Relaxed surfaces of LaSiI3Ca (P-3m1)

Miller indices refer to the conventional cell with roughly a = 4.3 Å, c = 26.7 Å. A slab's termination, or an adsorbate's site, needn't be the most stable one. Unless it was free, the lattice is the bulk crystal's, which may come from another functional.

A (0001) slab (2 Ca, 6 I, 2 La and 2 Si atoms), relaxed in r2SCAN:
12
Lattice="4.3407 0 0 -2.1703 3.7591 0 0 0 38.8265" pbc="T T F"
I 2.17 1.253 7.826
Ca 0 0 9.665
I 0 2.506 11.507
I 2.17 1.253 15.234
La 0 0 17.383
Si 0 2.506 19.335
Si 2.17 1.253 19.492
La 0 0 21.444
I 0 2.506 23.592
I 2.17 1.253 27.32
Ca 0 0 29.162
I 0 2.506 31.001
